Relaxed structures from a DFT study of CH3NC adsorbed on Ni(111)

They can include metastable forms and reference structures, such as a clean host or a free molecule. Learned potentials proposed many of the starting structures, and made any amorphous part.

A slab (C2H3NNi64, net moment 38.5 μB), relaxed in rev-vdW-DF2 with the first 32 atoms held:
70
Lattice="9.8909 0 0 -4.9455 8.5658 0 0 0 22.5" pbc="T T F"
Ni 0 0 6
Ni 2.473 0 6
Ni 4.946 0 6
Ni 7.418 0 6
Ni -1.236 2.141 6
Ni 1.236 2.141 6
Ni 3.709 2.141 6
Ni 6.182 2.141 6
Ni -2.473 4.283 6
Ni 0 4.283 6
Ni 2.473 4.283 6
Ni 4.946 4.283 6
Ni -3.709 6.424 6
Ni -1.236 6.424 6
Ni 1.236 6.424 6
Ni 3.709 6.424 6
Ni 0 1.428 8.019
Ni 2.473 1.428 8.019
Ni 4.946 1.428 8.019
Ni 7.418 1.428 8.019
Ni -1.236 3.569 8.019
Ni 1.236 3.569 8.019
Ni 3.709 3.569 8.019
Ni 6.182 3.569 8.019
Ni -2.473 5.71 8.019
Ni 0 5.71 8.019
Ni 2.473 5.71 8.019
Ni 4.946 5.71 8.019
Ni -3.709 7.852 8.019
Ni -1.236 7.852 8.019
Ni 1.236 7.852 8.019
Ni 3.709 7.852 8.019
Ni 1.243 0.711 10.029
Ni 3.714 0.717 10.034
Ni 6.183 0.711 10.03
Ni 8.659 0.711 10.032
Ni 0.005 2.855 10.029
Ni 2.479 2.854 10.033
Ni 4.949 2.854 10.034
Ni 7.421 2.855 10.029
Ni -1.234 4.995 10.031
Ni 1.245 4.991 10.036
Ni 3.714 4.991 10.035
Ni 6.177 4.989 10.043
Ni -2.47 7.135 10.032
Ni 0.002 7.135 10.03
Ni 2.476 7.133 10.03
Ni 4.95 7.133 10.03
Ni -1.231 2.139 12.03
Ni 1.218 2.126 12.022
Ni 6.211 2.124 12.022
Ni -2.469 4.28 12.027
Ni 0.002 4.281 12.027
Ni -3.705 6.421 12.028
Ni -1.234 6.422 12.03
Ni 1.236 6.424 12.026
Ni 3.713 6.449 12.023
Ni -4.939 8.563 12.03
Ni -2.469 8.563 12.027
Ni 0.004 8.56 12.025
Ni 2.477 8.562 12.03
Ni 3.714 2.125 12.079
Ni 2.466 4.287 12.081
Ni 4.952 4.282 12.115
C 3.736 3.569 13.401
N 3.661 3.542 14.624
H 2 2.399 15.177
C 2.858 2.923 15.634
H 3.466 2.201 16.199
H 2.494 3.685 16.338

A slab (C2H3NNi64, net moment 38.6 μB), relaxed in rev-vdW-DF2 with the first 32 atoms held:
70
Lattice="9.8909 0 0 -4.9455 8.5658 0 0 0 22.5" pbc="T T F"
Ni 0 0 6
Ni 2.473 0 6
Ni 4.946 0 6
Ni 7.418 0 6
Ni -1.236 2.141 6
Ni 1.236 2.141 6
Ni 3.709 2.141 6
Ni 6.182 2.141 6
Ni -2.473 4.283 6
Ni 0 4.283 6
Ni 2.473 4.283 6
Ni 4.946 4.283 6
Ni -3.709 6.424 6
Ni -1.236 6.424 6
Ni 1.236 6.424 6
Ni 3.709 6.424 6
Ni 0 1.428 8.019
Ni 2.473 1.428 8.019
Ni 4.946 1.428 8.019
Ni 7.418 1.428 8.019
Ni -1.236 3.569 8.019
Ni 1.236 3.569 8.019
Ni 3.709 3.569 8.019
Ni 6.182 3.569 8.019
Ni -2.473 5.71 8.019
Ni 0 5.71 8.019
Ni 2.473 5.71 8.019
Ni 4.946 5.71 8.019
Ni -3.709 7.852 8.019
Ni -1.236 7.852 8.019
Ni 1.236 7.852 8.019
Ni 3.709 7.852 8.019
Ni 1.24 0.709 10.03
Ni 3.715 0.708 10.03
Ni 6.187 0.711 10.03
Ni 8.66 0.71 10.031
Ni 0.003 2.852 10.028
Ni 2.478 2.852 10.032
Ni 4.954 2.853 10.03
Ni 7.423 2.859 10.035
Ni -1.233 4.995 10.034
Ni 1.241 4.996 10.029
Ni 3.715 4.997 10.03
Ni 6.188 4.996 10.033
Ni -2.469 7.133 10.034
Ni -0.001 7.132 10.036
Ni 2.479 7.136 10.031
Ni 4.958 7.131 10.043
Ni 2.478 0.024 12.023
Ni -1.23 2.138 12.026
Ni 1.241 2.139 12.03
Ni 3.716 2.138 12.03
Ni 6.188 2.136 12.026
Ni 0.03 4.266 12.022
Ni 2.478 4.281 12.03
Ni 4.928 4.268 12.022
Ni 1.244 6.421 12.026
Ni 3.714 6.423 12.028
Ni -4.941 8.563 12.028
Ni 0.009 8.565 12.026
Ni 2.479 8.563 12.03
Ni 7.425 4.267 12.08
Ni -3.704 6.422 12.113
Ni -1.218 6.428 12.083
C -2.491 5.714 13.403
N -2.407 5.682 14.625
H -0.72 4.569 15.161
C -1.569 5.097 15.628
H -2.154 4.386 16.23
H -1.191 5.881 16.3

A slab (C2H3NNi64, net moment 38.6 μB), relaxed in rev-vdW-DF2 with the first 32 atoms held:
70
Lattice="9.8909 0 0 -4.9455 8.5658 0 0 0 22.5" pbc="T T F"
Ni 0 0 6
Ni 2.473 0 6
Ni 4.946 0 6
Ni 7.418 0 6
Ni -1.236 2.141 6
Ni 1.236 2.141 6
Ni 3.709 2.141 6
Ni 6.182 2.141 6
Ni -2.473 4.283 6
Ni 0 4.283 6
Ni 2.473 4.283 6
Ni 4.946 4.283 6
Ni -3.709 6.424 6
Ni -1.236 6.424 6
Ni 1.236 6.424 6
Ni 3.709 6.424 6
Ni 0 1.428 8.019
Ni 2.473 1.428 8.019
Ni 4.946 1.428 8.019
Ni 7.418 1.428 8.019
Ni -1.236 3.569 8.019
Ni 1.236 3.569 8.019
Ni 3.709 3.569 8.019
Ni 6.182 3.569 8.019
Ni -2.473 5.71 8.019
Ni 0 5.71 8.019
Ni 2.473 5.71 8.019
Ni 4.946 5.71 8.019
Ni -3.709 7.852 8.019
Ni -1.236 7.852 8.019
Ni 1.236 7.852 8.019
Ni 3.709 7.852 8.019
Ni 1.242 0.711 10.031
Ni 3.713 0.714 10.029
Ni 6.186 0.711 10.031
Ni 8.659 0.709 10.031
Ni 0.006 2.854 10.031
Ni 2.48 2.861 10.039
Ni 4.949 2.856 10.032
Ni 7.421 2.853 10.031
Ni -1.232 4.995 10.031
Ni 1.246 4.993 10.037
Ni 3.712 4.995 10.027
Ni 6.183 4.994 10.032
Ni -2.471 7.135 10.029
Ni 0.006 7.135 10.029
Ni 2.481 7.132 10.037
Ni 4.944 7.13 10.039
Ni 0.004 0.001 12.027
Ni 7.424 0.002 12.028
Ni -1.232 2.139 12.031
Ni 1.238 2.138 12.027
Ni 3.717 2.112 12.021
Ni 6.19 2.139 12.028
Ni -2.466 4.277 12.028
Ni 0.001 4.277 12.027
Ni -3.68 6.433 12.021
Ni -1.232 6.421 12.029
Ni 1.217 6.436 12.022
Ni -2.469 8.564 12.029
Ni 0.005 8.564 12.029
Ni 2.471 4.277 12.097
Ni 4.963 4.273 12.074
Ni 3.714 6.428 12.099
C 3.732 4.987 13.396
N 3.711 4.993 14.621
H 4.584 3.39 15.627
C 4.487 4.486 15.711
H 5.498 4.928 15.688
H 4.008 4.735 16.666

A slab (C2H3NNi64, net moment 38.6 μB), relaxed in rev-vdW-DF2 with the first 32 atoms held:
70
Lattice="9.8909 0 0 -4.9455 8.5658 0 0 0 22.5" pbc="T T F"
Ni 0 0 6
Ni 2.473 0 6
Ni 4.946 0 6
Ni 7.418 0 6
Ni -1.236 2.141 6
Ni 1.236 2.141 6
Ni 3.709 2.141 6
Ni 6.182 2.141 6
Ni -2.473 4.283 6
Ni 0 4.283 6
Ni 2.473 4.283 6
Ni 4.946 4.283 6
Ni -3.709 6.424 6
Ni -1.236 6.424 6
Ni 1.236 6.424 6
Ni 3.709 6.424 6
Ni 0 1.428 8.019
Ni 2.473 1.428 8.019
Ni 4.946 1.428 8.019
Ni 7.418 1.428 8.019
Ni -1.236 3.569 8.019
Ni 1.236 3.569 8.019
Ni 3.709 3.569 8.019
Ni 6.182 3.569 8.019
Ni -2.473 5.71 8.019
Ni 0 5.71 8.019
Ni 2.473 5.71 8.019
Ni 4.946 5.71 8.019
Ni -3.709 7.852 8.019
Ni -1.236 7.852 8.019
Ni 1.236 7.852 8.019
Ni 3.709 7.852 8.019
Ni 1.244 0.713 10.031
Ni 3.716 0.719 10.04
Ni 6.186 0.716 10.034
Ni 8.659 0.712 10.031
Ni 0.007 2.853 10.031
Ni 2.484 2.85 10.039
Ni 4.949 2.852 10.026
Ni 7.419 2.851 10.035
Ni -1.233 4.994 10.029
Ni 1.243 4.992 10.029
Ni 3.716 4.991 10.033
Ni 6.184 4.99 10.035
Ni -2.467 7.137 10.032
Ni 0.004 7.139 10.03
Ni 2.477 7.135 10.03
Ni 4.951 7.134 10.031
Ni -1.228 2.136 12.028
Ni 1.241 2.136 12.028
Ni -2.444 4.293 12.022
Ni 0.004 4.28 12.03
Ni 2.454 4.294 12.021
Ni -3.704 6.424 12.029
Ni -1.232 6.421 12.03
Ni 1.242 6.422 12.029
Ni 3.715 6.427 12.027
Ni 0.006 8.536 12.022
Ni -4.938 8.563 12.031
Ni -2.47 8.564 12.028
Ni 2.484 8.561 12.026
Ni 3.714 2.137 12.115
Ni 6.198 2.132 12.077
Ni 4.951 4.293 12.076
C 4.937 2.847 13.4
N 5.009 2.88 14.622
H 6.715 3.951 15.183
C 5.853 3.431 15.638
H 6.215 2.628 16.296
H 5.28 4.142 16.251

A slab (C2H3NNi64, net moment 38.6 μB), relaxed in rev-vdW-DF2 with the first 32 atoms held:
70
Lattice="9.8909 0 0 -4.9455 8.5658 0 0 0 22.5" pbc="T T F"
Ni 0 0 6
Ni 2.473 0 6
Ni 4.946 0 6
Ni 7.418 0 6
Ni -1.236 2.141 6
Ni 1.236 2.141 6
Ni 3.709 2.141 6
Ni 6.182 2.141 6
Ni -2.473 4.283 6
Ni 0 4.283 6
Ni 2.473 4.283 6
Ni 4.946 4.283 6
Ni -3.709 6.424 6
Ni -1.236 6.424 6
Ni 1.236 6.424 6
Ni 3.709 6.424 6
Ni 0 1.428 8.019
Ni 2.473 1.428 8.019
Ni 4.946 1.428 8.019
Ni 7.418 1.428 8.019
Ni -1.236 3.569 8.019
Ni 1.236 3.569 8.019
Ni 3.709 3.569 8.019
Ni 6.182 3.569 8.019
Ni -2.473 5.71 8.019
Ni 0 5.71 8.019
Ni 2.473 5.71 8.019
Ni 4.946 5.71 8.019
Ni -3.709 7.852 8.019
Ni -1.236 7.852 8.019
Ni 1.236 7.852 8.019
Ni 3.709 7.852 8.019
Ni 1.242 0.711 10.026
Ni 3.706 0.708 10.04
Ni 6.185 0.712 10.031
Ni 8.663 0.711 10.036
Ni 0.007 2.85 10.035
Ni 2.474 2.848 10.034
Ni 4.947 2.851 10.029
Ni 7.423 2.853 10.027
Ni -1.233 4.995 10.031
Ni 1.24 4.992 10.031
Ni 3.714 4.994 10.03
Ni 6.186 4.998 10.03
Ni -2.469 7.143 10.039
Ni 0.003 7.136 10.03
Ni 2.478 7.137 10.031
Ni 4.952 7.141 10.035
Ni 6.187 2.139 12.03
Ni 3.737 2.151 12.022
Ni 8.635 2.153 12.021
Ni -2.468 4.28 12.03
Ni 0.005 4.283 12.029
Ni 2.477 4.285 12.026
Ni 4.949 4.281 12.029
Ni -1.228 6.422 12.028
Ni 1.241 6.422 12.031
Ni 3.709 6.419 12.026
Ni 6.188 6.395 12.022
Ni 0.006 8.559 12.028
Ni 2.475 8.561 12.028
Ni 1.242 2.152 12.076
Ni -2.467 8.562 12.115
Ni 4.939 8.556 12.078
C 1.256 0.709 13.4
N 1.18 0.741 14.622
H -0.522 1.819 15.179
C 0.345 1.311 15.635
H 0.923 2.037 16.226
H -0.006 0.522 16.315
